Relaxed structures from a DFT study of Ti(NH2)Br adsorbed on N/Ti-terminated TiN(100)

They can include metastable forms and reference structures, such as a clean host or a free molecule. Learned potentials proposed many of the starting structures, and made any amorphous part.

A slab (BrH2N49Ti49), relaxed in rev-vdW-DF2 with the first 48 atoms held:
101
Lattice="10.7848 0 0 -4.148 9.9552 0 0 0 22.5" pbc="T T F"
N 0.01 0 6
Ti 2.084 0.415 6
N 4.158 0.83 6
Ti 6.232 1.244 6
N 8.306 1.659 6
Ti -0.405 2.074 6
N 1.669 2.489 6
Ti 3.743 2.904 6
N 5.817 3.318 6
Ti 7.891 3.733 6
N -0.82 4.148 6
Ti 1.254 4.563 6
N 3.328 4.978 6
Ti 5.402 5.392 6
N 7.476 5.807 6
Ti -1.234 6.222 6
N 0.84 6.637 6
Ti 2.914 7.052 6
N 4.988 7.466 6
Ti 7.062 7.881 6
N -1.649 8.296 6
Ti 0.425 8.711 6
N 2.499 9.126 6
Ti 4.573 9.54 6
Ti 0.01 0 8.115
N 2.084 0.415 8.115
Ti 4.158 0.83 8.115
N 6.232 1.244 8.115
Ti 8.306 1.659 8.115
N -0.405 2.074 8.115
Ti 1.669 2.489 8.115
N 3.743 2.904 8.115
Ti 5.817 3.318 8.115
N 7.891 3.733 8.115
Ti -0.82 4.148 8.115
N 1.254 4.563 8.115
Ti 3.328 4.978 8.115
N 5.402 5.392 8.115
Ti 7.476 5.807 8.115
N -1.234 6.222 8.115
Ti 0.84 6.637 8.115
N 2.914 7.052 8.115
Ti 4.988 7.466 8.115
N 7.062 7.881 8.115
Ti -1.649 8.296 8.115
N 0.425 8.711 8.115
Ti 2.499 9.126 8.115
N 4.573 9.54 8.115
Ti 2.084 0.416 10.21
N 4.158 0.831 10.239
Ti 6.232 1.254 10.22
N 8.306 1.663 10.242
Ti -0.41 2.075 10.209
N 1.669 2.488 10.238
Ti 3.754 2.922 10.227
Ti 7.866 3.754 10.234
N -0.821 4.147 10.238
Ti 1.273 4.567 10.222
N 3.334 4.98 10.247
N 7.473 5.805 10.246
Ti -1.26 6.215 10.223
N 0.838 6.637 10.239
Ti 2.938 7.039 10.229
Ti 7.05 7.855 10.232
N -1.65 8.296 10.238
Ti 0.431 8.71 10.209
N 2.498 9.124 10.241
Ti 4.572 9.529 10.22
N -4.138 9.953 10.241
N 5.817 3.321 10.255
Ti 5.406 5.393 10.332
N 4.989 7.463 10.255
Ti 0.025 0.012 12.23
Ti 4.143 0.819 12.231
Ti 8.322 1.654 12.232
Ti 1.667 2.471 12.229
Ti -0.802 4.133 12.222
Ti 0.826 6.651 12.225
Ti -1.644 8.314 12.224
Ti 2.481 9.129 12.233
Ti 5.827 3.233 12.309
Ti 3.233 4.958 12.311
Ti 4.968 7.55 12.308
N 2.084 0.414 12.382
N 6.23 1.234 12.393
N -0.404 2.071 12.379
N 3.728 2.879 12.358
N 7.912 3.714 12.369
N 1.227 4.554 12.361
N 5.394 5.391 12.392
Ti 7.565 5.825 12.357
N -1.208 6.23 12.372
N 2.893 7.068 12.356
N 7.077 7.908 12.371
N 0.423 8.713 12.378
N 4.572 9.551 12.393
Ti 5.44 5.403 14.274
N 7.392 5.777 14.586
H 7.98 5.042 14.991
H 7.661 6.674 15.001
Br 3.189 4.968 15.173

A slab (BrH2N49Ti49, net moment 1.5 μB), relaxed in rev-vdW-DF2 with the first 48 atoms held:
101
Lattice="10.7848 0 0 -4.148 9.9552 0 0 0 22.5" pbc="T T F"
N 0.01 0 6
Ti 2.084 0.415 6
N 4.158 0.83 6
Ti 6.232 1.244 6
N 8.306 1.659 6
Ti -0.405 2.074 6
N 1.669 2.489 6
Ti 3.743 2.904 6
N 5.817 3.318 6
Ti 7.891 3.733 6
N -0.82 4.148 6
Ti 1.254 4.563 6
N 3.328 4.978 6
Ti 5.402 5.392 6
N 7.476 5.807 6
Ti -1.234 6.222 6
N 0.84 6.637 6
Ti 2.914 7.052 6
N 4.988 7.466 6
Ti 7.062 7.881 6
N -1.649 8.296 6
Ti 0.425 8.711 6
N 2.499 9.126 6
Ti 4.573 9.54 6
Ti 0.01 0 8.115
N 2.084 0.415 8.115
Ti 4.158 0.83 8.115
N 6.232 1.244 8.115
Ti 8.306 1.659 8.115
N -0.405 2.074 8.115
Ti 1.669 2.489 8.115
N 3.743 2.904 8.115
Ti 5.817 3.318 8.115
N 7.891 3.733 8.115
Ti -0.82 4.148 8.115
N 1.254 4.563 8.115
Ti 3.328 4.978 8.115
N 5.402 5.392 8.115
Ti 7.476 5.807 8.115
N -1.234 6.222 8.115
Ti 0.84 6.637 8.115
N 2.914 7.052 8.115
Ti 4.988 7.466 8.115
N 7.062 7.881 8.115
Ti -1.649 8.296 8.115
N 0.425 8.711 8.115
Ti 2.499 9.126 8.115
N 4.573 9.54 8.115
Ti 2.092 0.431 10.225
Ti 6.219 1.254 10.213
N 8.308 1.658 10.236
Ti -0.392 2.078 10.221
Ti 7.883 3.729 10.215
N -0.817 4.15 10.242
Ti 1.282 4.549 10.246
N 3.328 4.976 10.247
Ti 5.382 5.377 10.228
N 7.474 5.806 10.24
Ti -1.23 6.22 10.21
N 0.84 6.633 10.242
Ti 2.915 7.024 10.226
N 4.989 7.465 10.237
Ti 7.065 7.88 10.211
N -1.649 8.296 10.239
Ti 0.424 8.716 10.213
N 2.501 9.121 10.238
Ti 4.571 9.542 10.209
N -4.138 9.953 10.238
N 4.159 0.835 10.253
N 1.671 2.49 10.251
Ti 3.73 2.914 10.335
N 5.812 3.316 10.257
Ti 8.314 1.64 12.227
Ti -0.838 4.162 12.232
Ti 7.48 5.824 12.229
Ti 0.82 6.642 12.231
Ti 5.003 7.479 12.223
Ti -1.662 8.29 12.231
Ti 2.516 9.119 12.226
Ti 6.641 9.934 12.231
Ti 4.192 0.755 12.271
Ti 1.567 2.454 12.315
Ti 5.904 3.318 12.274
N 2.077 0.394 12.356
N 6.249 1.231 12.37
N -0.439 2.064 12.359
N 3.737 2.896 12.418
N 7.895 3.732 12.387
N 1.224 4.575 12.382
Ti 3.325 5.056 12.361
N 5.423 5.404 12.37
N -1.237 6.223 12.379
N 2.91 7.076 12.37
N 7.063 7.879 12.383
N 0.427 8.705 12.385
N 4.574 9.536 12.379
Ti 3.465 2.924 14.321
N 3.514 4.921 14.567
H 4.361 5.425 14.849
H 2.719 5.311 15.085
Br 1.448 1.959 15.338
